Relaxed structures from a DFT study of these cases:
- the reaction Hf(acac)2* + Hacac(g) → Hf(acac)3* + H* (on O) at a top Hf atom (originally bonded to 5 O) on bare amorphous HfO2
- a top Hf atom (originally bonded to 5 O) carrying 3 acac (the surface has 3 H on its O atoms) on bare amorphous HfO2
- a top Hf atom (originally bonded to 5 O) carrying 2 acac (the surface has 2 H on its O atoms) on bare amorphous HfO2

They can include metastable forms and reference structures, such as a clean host or a free molecule. Learned potentials proposed many of the starting structures, and made any amorphous part.

A slab (C15H30Hf28O65), relaxed in r2SCAN+rVV10 with the first 49 atoms held:
138
Lattice="11.0452 0 0 -0.3012 10.8186 0 0 0 30" pbc="T T F"
H 3.936 6.808 6
O 4.147 7.473 6.655
H 0.503 1.544 7.021
H 2.618 3.776 7.005
O 1.034 0.885 7.479
O 1.971 3.436 7.627
H 6.892 8.544 7.691
O 1.544 9.102 7.87
O 9.528 8.735 8.066
Hf 3.057 7.979 8.209
H 4.377 10.627 8.22
O 2.018 6.307 8.3
O 4.565 9.685 8.312
O 6.901 8.257 8.61
Hf -0.088 9.996 8.559
O 10.165 4.413 8.75
Hf 2.333 1.742 8.914
O 4.261 1.958 8.916
Hf 1.026 4.792 8.981
H 6.879 6.044 8.958
O 9.872 0.572 9.287
O 6.962 5.309 9.578
O 7.571 2.533 9.751
Hf 8.725 8.243 9.782
O 1.72 0.124 9.932
Hf 5.617 9.168 10.042
O 1.548 3.061 10.13
Hf 8.717 4.309 10.109
O 3.958 7.954 10.117
Hf 5.618 2.347 10.356
O 9.403 6.454 10.389
O 10.53 9.066 10.431
O 5.564 0.263 10.567
Hf 8.797 1.012 10.78
O 7.66 9.826 10.836
O 0.983 5.385 10.872
O 5.046 4.194 10.951
O 6.887 7.56 10.973
O 9.74 2.813 11.216
Hf 6.206 5.764 11.69
O 1.466 8.172 11.661
Hf 0.733 10.249 11.7
Hf -0.152 6.857 11.828
Hf 0.517 3.438 11.92
O 7.726 4.499 11.956
O 4.279 2.079 12.061
O 6.846 1.814 12.203
Hf 3.387 7.977 12.179
O 5.192 9.052 12.168
O 9.961 0.187 12.263
O 1.016 1.48 12.349
O 4.153 6.136 12.377
O 10.327 5.023 12.609
O 2.841 10.185 12.594
Hf 5.149 0.314 12.691
Hf 3.982 3.941 12.748
Hf 7.357 8.724 12.73
O 9.35 8.135 12.756
O 2.04 4.14 13.219
O 6.745 6.892 13.401
Hf 7.464 3.114 13.618
O 6.673 10.461 13.558
O 5.753 4.421 13.666
O 0.462 9.897 13.709
O 0.297 6.934 13.887
Hf 10.759 1.05 13.976
O -0.019 3.115 14.182
O 8.797 1.698 14.344
O 3.168 8.228 14.284
O 4.48 0.326 14.613
O 3.826 2.978 14.626
Hf 10.454 5.213 14.617
O 8.446 4.733 14.675
Hf 10.186 8.528 14.692
Hf 2.308 10.179 14.729
H 3.063 7.465 14.864
O 7.93 8.676 14.9
O 1.577 1.173 15.043
O 6.355 2.33 15.128
Hf 1.912 3.197 15.149
Hf 7.963 0.027 15.217
Hf 7.575 6.515 15.158
O 9.655 10.476 15.381
O 9.554 6.816 15.704
Hf 5.138 4.132 15.808
O 0.915 8.933 15.91
O 0.7 4.69 16.104
O 3.24 4.837 16.199
O 6.212 5.791 16.29
Hf 5.086 1.087 16.489
H 1.171 8.35 16.637
O 3.171 10.42 16.641
O 6.742 0.082 16.748
H 5.073 8.408 16.972
H 0.027 0.716 17.106
O 2.208 2.591 17.28
O 5.157 2.92 17.289
H 10.713 2.432 17.351
H 2.634 10.307 17.431
Hf 1.949 5.249 17.662
H 10.419 9.08 17.696
C 0.123 1.552 17.809
O 3.198 6.926 17.947
O 0.652 6.926 17.954
C 5.185 8.19 18.035
C 1.584 1.77 18.053
H 8.839 8.393 18.167
H 6.239 8.087 18.284
C 4.407 6.966 18.378
C 10.5 7.047 18.398
C 9.905 8.423 18.396
O 4.52 0.856 18.631
H 4.783 9.058 18.564
H 10.633 1.286 18.718
O 0.439 4.381 18.922
C 9.77 6.002 18.958
C 2.177 1.056 19.098
H 8.903 3.128 19.079
O 3.1 4.534 19.243
C 10.292 4.731 19.206
C 4.977 5.961 19.164
H 8.758 6.209 19.277
C 3.534 0.779 19.405
H 10.009 8.849 19.399
H 6.005 6.087 19.47
C 4.313 4.805 19.565
H 5.336 2.996 19.713
H 1.471 0.636 19.806
C 9.417 3.701 19.856
H 10.024 3.012 20.441
C 5.006 3.782 20.4
H 8.655 4.161 20.482
H 3.542 9.938 20.711
C 3.825 0.212 20.774
H 5.868 4.19 20.924
H 4.816 0.534 21.088
H 4.301 3.343 21.107
H 3.082 0.501 21.515

A slab (C15H30Hf28O65), relaxed in r2SCAN+rVV10 with the first 49 atoms held:
138
Lattice="11.0452 0 0 -0.3012 10.8186 0 0 0 30" pbc="T T F"
H 3.936 6.808 6
O 4.147 7.473 6.655
H 0.503 1.544 7.021
H 2.618 3.776 7.005
O 1.034 0.885 7.479
O 1.971 3.436 7.627
H 6.892 8.544 7.691
O 1.544 9.102 7.87
O 9.528 8.735 8.066
Hf 3.057 7.979 8.209
H 4.377 10.627 8.22
O 2.018 6.307 8.3
O 4.565 9.685 8.312
O 6.901 8.257 8.61
Hf -0.088 9.996 8.559
O 10.165 4.413 8.75
Hf 2.333 1.742 8.914
O 4.261 1.958 8.916
Hf 1.026 4.792 8.981
H 6.879 6.044 8.958
O 9.872 0.572 9.287
O 6.962 5.309 9.578
O 7.571 2.533 9.751
Hf 8.725 8.243 9.782
O 1.72 0.124 9.932
Hf 5.617 9.168 10.042
O 1.548 3.061 10.13
Hf 8.717 4.309 10.109
O 3.958 7.954 10.117
Hf 5.618 2.347 10.356
O 9.403 6.454 10.389
O 10.53 9.066 10.431
O 5.564 0.263 10.567
Hf 8.797 1.012 10.78
O 7.66 9.826 10.836
O 0.983 5.385 10.872
O 5.046 4.194 10.951
O 6.887 7.56 10.973
O 9.74 2.813 11.216
Hf 6.206 5.764 11.69
O 1.466 8.172 11.661
Hf 0.733 10.249 11.7
Hf -0.152 6.857 11.828
Hf 0.517 3.438 11.92
O 7.726 4.499 11.956
O 4.279 2.079 12.061
O 6.846 1.814 12.203
Hf 3.387 7.977 12.179
O 5.192 9.052 12.168
O 9.959 0.193 12.275
O 1.01 1.474 12.344
O 4.166 6.131 12.383
Hf 5.161 0.299 12.645
O 10.316 5.038 12.591
O 2.83 10.175 12.577
Hf 7.363 8.714 12.73
Hf 3.997 3.921 12.794
O 9.353 8.139 12.757
O 2.072 4.115 13.253
O 6.749 6.881 13.405
O 6.686 10.459 13.539
Hf 7.5 3.131 13.592
O 5.75 4.407 13.726
O 0.479 9.897 13.713
O 0.306 6.945 13.872
Hf 10.767 1.07 14
O -0.006 3.147 14.093
O 8.786 1.687 14.308
O 3.176 8.222 14.296
O 4.497 0.205 14.55
Hf 10.467 5.223 14.6
O 3.817 2.92 14.738
O 8.456 4.73 14.665
Hf 10.201 8.526 14.685
Hf 2.3 10.174 14.741
H 3.021 7.445 14.847
O 7.93 8.669 14.899
O 1.622 1.167 15.013
O 6.382 2.336 15.105
Hf 7.985 0.006 15.193
Hf 1.843 3.183 15.211
Hf 7.591 6.503 15.164
O 9.668 10.456 15.357
O 9.56 6.818 15.694
Hf 5.136 4.155 15.873
O 0.951 8.938 15.917
O 0.788 4.844 16.029
Hf 5.13 1.156 16.236
O 3.345 4.968 16.184
O 6.286 5.752 16.351
O 10.774 2.344 16.492
H 4.997 8.485 16.585
O 6.692 0.067 16.676
H 1.2 8.372 16.661
O 3.121 10.746 16.738
O 5.089 2.823 17.32
H 2.715 0.051 17.382
O 2.182 3.006 17.435
C 10.701 1.649 17.521
H 8.56 1.725 17.486
Hf 2.002 5.314 17.635
H 10.326 9.043 17.583
H 9.258 0.101 17.73
C 5.121 8.407 17.666
O 3.184 7.079 17.769
H 6.179 8.382 17.919
C 9.354 1.161 17.976
O 0.653 6.959 17.953
H 4.679 9.312 18.085
C 4.388 7.22 18.172
H 8.796 8.361 18.218
C 0.78 1.325 18.331
C 1.925 2.082 18.327
C 10.501 7.061 18.395
C 9.876 8.424 18.359
O 0.538 4.473 19
C 9.804 6.017 18.994
H 9.232 1.236 19.057
H 3.922 2.072 19.056
C 5.008 6.355 19.082
H 0.64 0.632 19.152
C 10.4 4.798 19.322
O 3.19 4.887 19.339
H 8.792 6.2 19.329
H 10.057 8.917 19.32
C 2.913 1.912 19.434
H 6.031 6.566 19.359
C 4.386 5.247 19.633
H 8.683 3.566 19.668
H 2.808 0.935 19.906
H 5.448 3.484 20.07
H 2.724 2.69 20.177
C 9.622 3.825 20.163
H 10.211 2.928 20.337
C 5.122 4.38 20.606
H 5.997 4.881 21.018
H 9.366 4.284 21.121
H 4.457 4.065 21.41

A slab (C15H30Hf28O65), relaxed in r2SCAN+rVV10 with the first 49 atoms held:
138
Lattice="11.0452 0 0 -0.3012 10.8186 0 0 0 30" pbc="T T F"
H 3.936 6.808 6
O 4.147 7.473 6.655
H 0.503 1.544 7.021
H 2.618 3.776 7.005
O 1.034 0.885 7.479
O 1.971 3.436 7.627
H 6.892 8.544 7.691
O 1.544 9.102 7.87
O 9.528 8.735 8.066
Hf 3.057 7.979 8.209
H 4.377 10.627 8.22
O 2.018 6.307 8.3
O 4.565 9.685 8.312
O 6.901 8.257 8.61
Hf -0.088 9.996 8.559
O 10.165 4.413 8.75
Hf 2.333 1.742 8.914
O 4.261 1.958 8.916
Hf 1.026 4.792 8.981
H 6.879 6.044 8.958
O 9.872 0.572 9.287
O 6.962 5.309 9.578
O 7.571 2.533 9.751
Hf 8.725 8.243 9.782
O 1.72 0.124 9.932
Hf 5.617 9.168 10.042
O 1.548 3.061 10.13
Hf 8.717 4.309 10.109
O 3.958 7.954 10.117
Hf 5.618 2.347 10.356
O 9.403 6.454 10.389
O 10.53 9.066 10.431
O 5.564 0.263 10.567
Hf 8.797 1.012 10.78
O 7.66 9.826 10.836
O 0.983 5.385 10.872
O 5.046 4.194 10.951
O 6.887 7.56 10.973
O 9.74 2.813 11.216
Hf 6.206 5.764 11.69
O 1.466 8.172 11.661
Hf 0.733 10.249 11.7
Hf -0.152 6.857 11.828
Hf 0.517 3.438 11.92
O 7.726 4.499 11.956
O 4.279 2.079 12.061
O 6.846 1.814 12.203
Hf 3.387 7.977 12.179
O 5.192 9.052 12.168
O 9.972 0.211 12.276
O 1.023 1.495 12.378
O 4.168 6.131 12.379
O 2.832 10.174 12.58
Hf 5.16 0.306 12.651
O 10.362 5.018 12.652
O 9.337 8.157 12.72
Hf 7.352 8.723 12.736
Hf 4.004 3.939 12.755
O 2.07 4.102 13.197
O 6.709 6.898 13.406
Hf 7.478 3.125 13.601
O 6.672 10.474 13.563
O 5.758 4.37 13.728
O 0.479 9.915 13.717
O 0.252 6.973 13.87
Hf 10.805 1.078 14.017
O 8.822 1.716 14.334
O 0.012 3.138 14.282
O 3.098 8.191 14.286
O 4.454 0.252 14.555
O 3.851 2.952 14.618
O 8.383 4.754 14.579
Hf 10.44 5.207 14.691
Hf 10.168 8.513 14.67
Hf 2.284 10.163 14.743
H 2.74 7.433 14.766
O 7.938 8.689 14.867
O 1.635 1.185 15.106
Hf 8.041 0.009 15.197
O 6.389 2.243 15.164
Hf 1.956 3.267 15.168
Hf 7.528 6.458 15.157
O 9.702 10.479 15.385
O 9.486 6.83 15.684
O 1.075 5.141 15.785
Hf 5.127 3.958 15.921
O 0.919 8.924 15.921
Hf 5.213 0.92 16.308
O 6.214 5.632 16.312
O 3.309 4.538 16.467
H 1.136 8.272 16.603
O 3.291 10.392 16.717
O 9.839 4.237 16.768
O 6.553 10.794 16.77
H 4.957 8.252 17.052
O 4.979 2.546 17.341
O 1.312 2.997 17.282
C 9.431 3.33 17.512
H 2.864 10.102 17.524
H 1.308 0.164 17.614
H 7.439 2.592 17.705
Hf 1.779 5.167 17.695
C 0.53 2.096 17.832
H 7.58 4.36 17.841
H 8.949 8.368 17.761
H 10.5 9.204 17.809
C 10.213 2.199 17.911
O 0.489 6.902 17.905
C 8.05 3.411 18.094
O 3.094 6.768 18.052
C 5.112 7.987 18.099
H 6.174 7.858 18.296
C 1.226 0.91 18.411
C 4.327 6.76 18.425
C 9.85 8.528 18.361
H 9.694 1.418 18.456
C 10.511 7.203 18.605
H 2.226 1.199 18.737
H 4.746 8.828 18.695
C 4.917 5.719 19.134
H 0.664 0.473 19.236
H 8.074 3.279 19.178
O 3.035 4.308 19.227
O 0.49 4.636 19.317
H 9.535 8.984 19.3
H 5.956 5.826 19.411
C 4.238 4.561 19.539
C 9.978 6.372 19.596
H 5.212 2.719 19.704
C 10.535 5.139 19.921
H 9.123 6.725 20.155
C 4.939 3.537 20.376
H 9.907 3.286 20.748
H 5.838 3.93 20.848
H 4.254 3.146 21.128
C 9.992 4.328 21.059
H 9.033 4.698 21.417
H 10.712 4.357 21.881

A slab (C15H30Hf28O65), relaxed in r2SCAN+rVV10 with the first 49 atoms held:
138
Lattice="11.0452 0 0 -0.3012 10.8186 0 0 0 30" pbc="T T F"
H 3.936 6.808 6
O 4.147 7.473 6.655
H 0.503 1.544 7.021
H 2.618 3.776 7.005
O 1.034 0.885 7.479
O 1.971 3.436 7.627
H 6.892 8.544 7.691
O 1.544 9.102 7.87
O 9.528 8.735 8.066
Hf 3.057 7.979 8.209
H 4.377 10.627 8.22
O 2.018 6.307 8.3
O 4.565 9.685 8.312
O 6.901 8.257 8.61
Hf -0.088 9.996 8.559
O 10.165 4.413 8.75
Hf 2.333 1.742 8.914
O 4.261 1.958 8.916
Hf 1.026 4.792 8.981
H 6.879 6.044 8.958
O 9.872 0.572 9.287
O 6.962 5.309 9.578
O 7.571 2.533 9.751
Hf 8.725 8.243 9.782
O 1.72 0.124 9.932
Hf 5.617 9.168 10.042
O 1.548 3.061 10.13
Hf 8.717 4.309 10.109
O 3.958 7.954 10.117
Hf 5.618 2.347 10.356
O 9.403 6.454 10.389
O 10.53 9.066 10.431
O 5.564 0.263 10.567
Hf 8.797 1.012 10.78
O 7.66 9.826 10.836
O 0.983 5.385 10.872
O 5.046 4.194 10.951
O 6.887 7.56 10.973
O 9.74 2.813 11.216
Hf 6.206 5.764 11.69
O 1.466 8.172 11.661
Hf 0.733 10.249 11.7
Hf -0.152 6.857 11.828
Hf 0.517 3.438 11.92
O 7.726 4.499 11.956
O 4.279 2.079 12.061
O 6.846 1.814 12.203
Hf 3.387 7.977 12.179
O 5.192 9.052 12.168
O 9.959 0.192 12.265
O 1.014 1.486 12.357
O 4.151 6.131 12.371
O 10.324 5.02 12.604
O 2.853 10.18 12.577
Hf 5.118 0.293 12.665
Hf 3.954 3.946 12.715
Hf 7.359 8.722 12.727
O 9.349 8.133 12.755
O 2.019 4.154 13.221
O 6.749 6.886 13.403
Hf 7.476 3.109 13.623
O 5.736 4.426 13.646
O 6.667 10.454 13.559
O 0.464 9.905 13.72
O 0.3 6.927 13.877
Hf 10.758 1.04 13.986
O -0.031 3.113 14.197
O 3.195 8.239 14.28
O 8.771 1.674 14.354
O 4.504 0.406 14.58
O 3.816 2.993 14.577
Hf 10.459 5.215 14.61
O 8.448 4.741 14.656
Hf 10.209 8.527 14.695
Hf 2.339 10.176 14.826
H 3.13 7.494 14.887
O 7.927 8.664 14.904
O 1.576 1.19 15.063
Hf 1.91 3.197 15.144
Hf 7.582 6.515 15.16
Hf 7.649 10.802 15.224
O 6.398 2.48 15.26
O 9.646 10.464 15.39
Hf 5.172 4.101 15.708
O 9.556 6.808 15.706
O 0.905 8.885 15.9
O 0.719 4.712 16.102
O 3.273 4.747 16.243
O 6.201 5.748 16.267
Hf 4.936 0.847 16.524
O 3.17 10.348 16.626
H 1.184 8.407 16.691
O 6.369 10.791 16.716
H 10.893 0.838 17.027
H 5.217 8.234 16.98
H 10.641 2.585 17.24
O 2.144 2.636 17.344
O 4.997 2.839 17.338
C -0.025 1.68 17.717
Hf 1.956 5.186 17.679
H 10.433 9.036 17.71
H 4.231 2.96 17.917
O 3.224 6.843 17.949
C 1.433 1.787 18.031
O 0.679 6.882 17.998
C 5.14 8.193 18.069
H 8.869 8.361 18.253
H 4.566 9.08 18.345
C 4.393 6.967 18.448
C 10.534 7.014 18.447
C 9.943 8.393 18.439
H 6.133 8.236 18.511
H 10.435 1.458 18.608
O 4.293 0.857 18.689
C 1.93 0.953 19.022
O 0.486 4.366 19.011
C 9.807 5.976 19.032
O 3.198 4.45 19.227
C 3.251 0.562 19.33
H 8.903 3.159 19.306
C 10.344 4.722 19.314
C 4.95 6.032 19.335
H 8.799 6.188 19.363
H 10.09 8.835 19.431
H 1.168 0.436 19.594
C 4.335 4.839 19.69
H 5.927 6.245 19.743
C 9.498 3.714 20.037
H 5.29 2.989 20.07
H 2.979 9.418 20.127
C 3.121 10.44 20.496
H 10.133 3.009 20.57
C 4.997 3.883 20.63
H 8.805 4.196 20.725
H 4.133 10.517 20.89
H 5.876 4.313 21.107
H 2.389 10.615 21.284
H 4.278 3.564 21.386
